Relaxed surfaces of MgB12H9 (C2/m)

Miller indices refer to the conventional cell with roughly a = 15.3 Å, b = 8.8 Å, c = 7.6 Å, beta = 128.8°. A slab's termination, or an adsorbate's site, needn't be the most stable one. Unless it was free, the lattice is the bulk crystal's, which may come from another functional.

A (001) slab (48 B, 36 H and 4 Mg atoms), relaxed in r2SCAN with the first 32 atoms held:
88
Lattice="8.7409 0 0 4.3704 7.6066 0 0 0 26.3764" pbc="T T F"
B 8.741 4.053 11.004
B 7.856 5.587 11.036
B 9.626 5.587 11.036
H 1.914 1.108 11.204
H 6.827 1.108 11.204
H 4.37 5.378 11.233
B 4.37 1.51 11.967
B 3.486 3.061 11.986
B 5.255 3.061 11.986
H 8.741 3.329 11.952
H 7.221 5.947 11.976
H 10.26 5.947 11.976
H 4.37 0.78 12.942
H 2.857 3.393 12.973
H 5.884 3.393 12.973
Mg 2.185 1.449 13.188
Mg 6.556 1.449 13.188
H 8.741 2.118 13.435
H 5.884 7.112 13.404
H 11.598 7.112 13.404
B 8.741 1.388 14.409
H 7.221 4.558 14.401
H 10.26 4.558 14.401
H 8.741 7.176 14.424
B 5.255 7.444 14.391
B 12.227 7.444 14.391
H 4.37 5.127 15.143
H 2.457 1.79 15.173
H 6.284 1.79 15.173
B 7.856 4.918 15.341
B 9.626 4.918 15.341
B 8.741 6.452 15.372
H 7.174 4.203 7.39
H 10.208 4.26 7.354
H 8.692 6.858 7.395
H 2.888 1.669 8.342
B 7.792 4.57 8.342
B 9.538 4.594 8.34
B 8.661 6.134 8.34
H 5.932 1.632 8.388
H 4.672 4.17 8.362
Mg 3.016 4.911 8.399
H 8.754 2.245 9.112
H 11.112 6.575 9.126
H 6.232 6.481 9.195
B 3.511 1.997 9.299
B 5.293 1.971 9.328
B 8.721 3.412 9.351
B 4.456 3.49 9.376
B 7.263 5.901 9.391
B 10.077 5.943 9.382
B 7.288 4.229 10.015
B 10.176 4.237 10.002
B 8.693 6.764 10.024
B 4.367 0.811 10.325
B 2.917 3.392 10.319
B 5.88 3.373 10.363
B 2.945 1.712 10.935
B 5.796 1.702 10.963
B 4.395 4.213 10.989
B 1.426 1.197 15.413
B 7.316 1.186 15.441
B 4.395 6.292 15.388
B 5.88 7.132 16.013
B 8.738 2.087 16.051
B 11.657 7.112 16.057
B 8.693 3.74 16.352
B 7.288 6.276 16.362
B 10.176 6.267 16.375
B 0.923 0.927 17.049
B 7.263 4.603 16.985
B 10.077 4.561 16.994
B 4.456 7.014 17
B 8.721 7.093 17.025
B 7.882 0.901 17.077
H 6.232 4.024 17.182
H 4.384 0.653 17.264
H 2.371 3.93 17.251
H 7.259 1.23 18.034
H 1.562 1.267 17.988
B 8.661 4.37 18.037
Mg 11.757 5.594 17.977
B 7.792 5.935 18.035
B 9.538 5.911 18.037
H 4.672 6.334 18.014
H 8.692 3.646 18.981
H 10.208 6.244 19.022
H 7.174 6.302 18.986

A (001) slab (48 B, 36 H and 4 Mg atoms), relaxed in r2SCAN with the first 32 atoms held:
88
Lattice="8.7409 0 0 4.3704 7.6066 0 0 0 26.1608" pbc="T T F"
B 2.945 1.715 10.948
B 5.796 1.715 10.948
B 8.741 4.053 11.004
B 4.37 4.215 10.981
B 7.856 5.587 11.036
B 9.626 5.587 11.036
H 1.914 1.108 11.204
H 6.827 1.108 11.204
H 4.37 5.378 11.233
B 4.37 1.51 11.967
B 3.486 3.061 11.986
B 5.255 3.061 11.986
H 8.741 3.329 11.952
H 7.221 5.947 11.976
H 10.26 5.947 11.976
H 4.37 0.78 12.942
H 2.857 3.393 12.973
H 5.884 3.393 12.973
Mg 2.185 1.449 13.188
Mg 6.556 1.449 13.188
H 8.741 2.118 13.435
H 5.884 7.112 13.404
H 11.598 7.112 13.404
B 8.741 1.388 14.409
H 7.221 4.558 14.401
H 10.26 4.558 14.401
H 8.741 7.176 14.424
B 5.255 7.444 14.391
B 12.227 7.444 14.391
H 4.37 5.127 15.143
H 2.457 1.79 15.173
H 6.284 1.79 15.173
H 7.238 4.229 7.356
H 10.244 4.229 7.356
H 8.741 6.876 7.39
Mg 5.789 5.654 7.583
Mg 11.693 5.654 7.583
B 7.86 4.595 8.348
B 9.622 4.595 8.348
B 8.741 6.152 8.345
H 2.851 1.657 8.363
H 5.89 1.657 8.363
H 4.37 4.224 8.379
H 8.741 2.259 9.078
H 6.313 6.567 9.23
H 11.169 6.567 9.23
B 3.481 2.006 9.312
B 5.26 2.006 9.312
B 8.741 3.418 9.349
B 4.37 3.519 9.373
B 7.333 5.916 9.4
B 10.149 5.916 9.4
B 7.282 4.229 10.007
B 10.2 4.229 10.007
B 8.741 6.778 10.026
B 4.37 0.828 10.321
B 2.897 3.39 10.334
B 5.844 3.39 10.334
B 1.424 1.192 15.431
B 7.317 1.192 15.431
B 7.845 4.892 15.363
B 9.637 4.892 15.363
B 4.37 6.283 15.402
B 8.741 6.446 15.367
B 5.828 7.131 16.032
B 11.654 7.131 16.032
B 8.741 2.058 16.052
B 8.741 3.77 16.437
B 7.311 6.232 16.448
B 10.171 6.232 16.448
B 0.897 0.893 17.098
B 7.844 0.893 17.098
B 7.326 4.592 17.059
B 10.156 4.592 17.059
B 4.37 6.923 17.086
B 8.741 7.078 17.086
H 2.47 4.049 17.238
H 6.271 4.049 17.238
H 4.37 0.654 17.261
H 1.549 1.262 18.011
H 7.192 1.262 18.011
H 4.37 6.188 18.009
B 8.741 4.38 18.11
B 7.852 5.924 18.126
B 9.63 5.924 18.126
H 8.741 3.626 19.024
H 7.194 6.289 19.041
H 10.287 6.289 19.041

A (001) slab (48 B, 36 H and 4 Mg atoms), relaxed in r2SCAN with the first 32 atoms held:
88
Lattice="8.7409 0 0 4.3704 7.6066 0 0 0 26.1608" pbc="T T F"
B 2.945 1.715 10.948
B 5.796 1.715 10.948
B 8.741 4.053 11.004
B 4.37 4.215 10.981
B 7.856 5.587 11.036
B 9.626 5.587 11.036
H 1.914 1.108 11.204
H 6.827 1.108 11.204
H 4.37 5.378 11.233
B 4.37 1.51 11.967
B 3.486 3.061 11.986
B 5.255 3.061 11.986
H 8.741 3.329 11.952
H 7.221 5.947 11.976
H 10.26 5.947 11.976
H 4.37 0.78 12.942
H 2.857 3.393 12.973
H 5.884 3.393 12.973
Mg 2.185 1.449 13.188
Mg 6.556 1.449 13.188
H 8.741 2.118 13.435
H 5.884 7.112 13.404
H 11.598 7.112 13.404
B 8.741 1.388 14.409
H 7.221 4.558 14.401
H 10.26 4.558 14.401
H 8.741 7.176 14.424
B 5.255 7.444 14.391
B 12.227 7.444 14.391
H 4.37 5.127 15.143
H 2.457 1.79 15.173
H 6.284 1.79 15.173
H 7.237 4.23 7.357
H 10.245 4.23 7.357
H 8.741 6.876 7.391
Mg 5.787 5.659 7.58
Mg 11.694 5.659 7.58
B 7.86 4.595 8.348
B 9.622 4.595 8.348
B 8.741 6.152 8.346
H 2.85 1.657 8.364
H 5.891 1.657 8.364
H 4.37 4.226 8.38
H 8.741 2.258 9.079
H 6.312 6.567 9.232
H 11.169 6.567 9.232
B 3.481 2.006 9.312
B 5.26 2.006 9.312
B 8.741 3.418 9.349
B 4.37 3.519 9.373
B 7.333 5.916 9.4
B 10.149 5.916 9.4
B 7.282 4.229 10.007
B 10.2 4.229 10.007
B 8.741 6.778 10.025
B 4.37 0.828 10.321
B 2.897 3.389 10.334
B 5.844 3.389 10.334
B 7.86 4.946 15.328
B 9.622 4.946 15.328
B 1.429 1.18 15.437
B 7.312 1.18 15.437
B 4.37 6.282 15.4
B 8.741 6.469 15.357
B 8.741 2.068 16.076
B 5.809 7.1 16.052
B 11.673 7.1 16.052
B 8.741 3.743 16.322
B 7.337 6.296 16.381
B 10.144 6.296 16.381
B 7.376 4.712 17.039
B 10.106 4.712 17.039
B 8.741 7.196 16.973
H 4.37 0.773 17.091
B 0.89 0.865 17.088
B 7.851 0.865 17.088
B 4.37 6.924 17.066
H 6.672 3.833 17.459
H 10.81 3.833 17.459
H 1.532 1.234 18.012
H 7.209 1.234 18.012
H 4.37 6.191 17.997
B 7.855 6.129 18.075
B 9.626 6.129 18.075
B 8.741 4.576 18.214
H 7.165 6.488 18.968
H 10.316 6.488 18.968
H 8.741 3.819 19.118

A (100) slab (48 B, 36 H and 4 Mg atoms), relaxed in r2SCAN with the first 29 atoms held:
88
Lattice="7.6491 0 0 0 8.7409 0 0 0 26.3094" pbc="T T F"
H 3.416 4.37 11.035
B 2.199 4.37 11.06
H 5.33 4.37 11.078
B 6.523 4.37 11.064
B 6.641 0 11.178
B 1.27 2.945 11.526
B 1.27 5.796 11.526
H 4.565 1.513 11.756
H 1.845 1.914 11.847
H 1.845 6.827 11.847
H 4.565 7.228 11.756
H 7.158 0 12.249
B 7.442 3.486 12.293
B 7.442 5.255 12.293
B 1.316 4.37 12.611
H 6.923 2.851 13.155
H 6.923 5.89 13.155
H 4.157 2.851 13.553
H 4.157 5.89 13.553
B 2.115 4.37 14.097
B 3.637 3.486 14.415
B 3.637 5.255 14.415
H 3.922 0 14.459
H 1.586 1.914 14.861
H 1.586 6.827 14.861
H 6.515 1.513 14.952
H 6.515 7.228 14.952
B 2.161 2.945 15.182
B 2.161 5.796 15.182
H 4.487 0 7.092
H 7.105 1.527 7.549
H 7.105 7.214 7.549
B 5.073 0 8.122
B 6.595 0.889 8.41
B 6.594 7.852 8.41
H 6.89 4.369 8.465
H 4.543 2.459 8.874
H 4.543 6.282 8.874
H 1.839 2.849 8.961
H 1.839 5.892 8.961
B 5.119 1.428 9.189
B 5.119 7.313 9.189
B 7.406 4.37 9.534
H 1.057 0.001 9.624
B 7.513 0 9.639
H 2.973 0 9.705
B 4.189 0 9.665
B 1.26 3.484 9.825
B 1.26 5.257 9.825
B 6.639 1.464 10.125
B 6.639 7.277 10.125
Mg 3.218 2.203 10.388
Mg 3.217 6.539 10.387
B 7.403 2.905 10.582
B 7.403 5.836 10.581
B 5.139 0.884 10.888
B 5.139 7.857 10.888
B 4.441 8.735 15.541
B 1.234 4.373 15.647
B 4.555 4.365 15.643
H 5.749 4.366 15.627
H 0.016 4.377 15.666
B 5.947 0.878 15.812
B 5.936 7.852 15.829
B 3.67 2.906 16.125
B 3.674 5.827 16.119
Mg 0.188 2.24 16.307
Mg 0.238 6.561 16.339
B 4.439 1.474 16.588
B 4.433 7.257 16.573
B 2.168 3.484 16.882
B 2.173 5.254 16.883
H 0.474 8.695 16.98
H 2.353 0.015 17.077
B 3.544 8.731 17.077
B 6.904 8.73 17.059
B 3.673 4.367 17.173
B 5.979 1.413 17.503
B 5.966 7.29 17.535
H 1.589 2.848 17.744
H 6.558 2.468 17.803
H 1.601 5.889 17.751
H 6.559 6.251 17.814
B 4.593 0.786 18.218
H 4.19 4.365 18.242
B 4.473 7.81 18.288
B 5.939 0.009 18.51
H 3.949 7.179 19.149
